Relaxed crystal structures

ThAuIn (P-62m), relaxed in r2SCAN:
{"group": "P-62m", "cell": {"a": 7.543, "c": 4.497}, "sites": [["Th", "3f", 0.4134, 0, 0], ["Au", "1a", 0, 0, 0], ["Au", "2d", "1/3", "2/3", 0.5], ["In", "3g", 0.7501, 0, 0.5]]}

ThAuCd (P-62m), relaxed in r2SCAN:
{"group": "P-62m", "cell": {"a": 7.58, "c": 4.364}, "sites": [["Th", "3f", 0.4156, 0, 0], ["Au", "1a", 0, 0, 0], ["Au", "2d", "1/3", "2/3", 0.5], ["Cd", "3g", 0.7552, 0, 0.5]]}

ThMgTl (P-62m), relaxed in r2SCAN:
{"group": "P-62m", "cell": {"a": 7.828, "c": 4.639}, "sites": [["Th", "3f", 0.4107, 0, 0], ["Tl", "1a", 0, 0, 0], ["Tl", "2d", "1/3", "2/3", 0.5], ["Mg", "3g", 0.7551, 0, 0.5]]}

Th3IrAl5 (P-62m), relaxed in r2SCAN:
{"group": "P-62m", "cell": {"a": 7.206, "c": 4.433}, "sites": [["Th", "3f", 0.4053, 0, 0], ["Ir", "1a", 0, 0, 0], ["Al", "2d", "1/3", "2/3", 0.5], ["Al", "3g", 0.7748, 0, 0.5]]}

Th3RhAl5 (P-62m), relaxed in r2SCAN:
{"group": "P-62m", "cell": {"a": 7.169, "c": 4.471}, "sites": [["Th", "3f", 0.4051, 0, 0], ["Rh", "1a", 0, 0, 0], ["Al", "2d", "1/3", "2/3", 0.5], ["Al", "3g", 0.7724, 0, 0.5]]}

ThNiAl (P-62m), relaxed in PBEsol:
{"group": "P-62m", "cell": {"a": 6.938, "c": 4.063}, "sites": [["Th", "3f", 0.4224, 0, 0], ["Ni", "1a", 0, 0, 0], ["Ni", "2d", "1/3", "2/3", 0.5], ["Al", "3g", 0.7699, 0, 0.5]]}

LiThPt (P-62m), relaxed in r2SCAN:
{"group": "P-62m", "cell": {"a": 7.36, "c": 4.049}, "sites": [["Th", "3f", 0.4058, 0, 0], ["Pt", "1a", 0, 0, 0], ["Pt", "2d", "1/3", "2/3", 0.5], ["Li", "3g", 0.769, 0, 0.5]]}

Th3Pt5H (P-62m), relaxed in PBEsol:
{"group": "P-62m", "cell": {"a": 7.111, "c": 3.926}, "sites": [["Th", "3f", 0.3614, 0, 0], ["H", "1a", 0, 0, 0], ["Pt", "2d", "1/3", "2/3", 0.5], ["Pt", "3g", 0.7685, 0, 0.5]]}

ThRuSb (P-62m), relaxed in r2SCAN:
{"group": "P-62m", "cell": {"a": 7.516, "c": 4.124}, "sites": [["Th", "3f", 0.4074, 0, 0], ["Ru", "1a", 0, 0, 0], ["Ru", "2d", "1/3", "2/3", 0.5], ["Sb", "3g", 0.7408, 0, 0.5]]}

Th3IrPt2Al3 (P-62m), relaxed in PBEsol:
{"group": "P-62m", "cell": {"a": 7.167, "c": 4.17}, "sites": [["Th", "3f", 0.4154, 0, 0], ["Ir", "1a", 0, 0, 0], ["Pt", "2d", "1/3", "2/3", 0.5], ["Al", "3g", 0.771, 0, 0.5]]}

Th3Pt2AuAl3 (P-62m), relaxed in r2SCAN:
{"group": "P-62m", "cell": {"a": 7.297, "c": 4.251}, "sites": [["Th", "3f", 0.4253, 0, 0], ["Au", "1a", 0, 0, 0], ["Pt", "2d", "1/3", "2/3", 0.5], ["Al", "3g", 0.7607, 0, 0.5]]}

Th3PdAl5 (P-62m), relaxed in r2SCAN:
{"group": "P-62m", "cell": {"a": 7.172, "c": 4.497}, "sites": [["Th", "3f", 0.4126, 0, 0], ["Pd", "1a", 0, 0, 0], ["Al", "2d", "1/3", "2/3", 0.5], ["Al", "3g", 0.7688, 0, 0.5]]}

Th3RuAl5 (P-62m), relaxed in PBEsol:
{"group": "P-62m", "cell": {"a": 7.073, "c": 4.461}, "sites": [["Th", "3f", 0.4012, 0, 0], ["Ru", "1a", 0, 0, 0], ["Al", "2d", "1/3", "2/3", 0.5], ["Al", "3g", 0.7726, 0, 0.5]]}
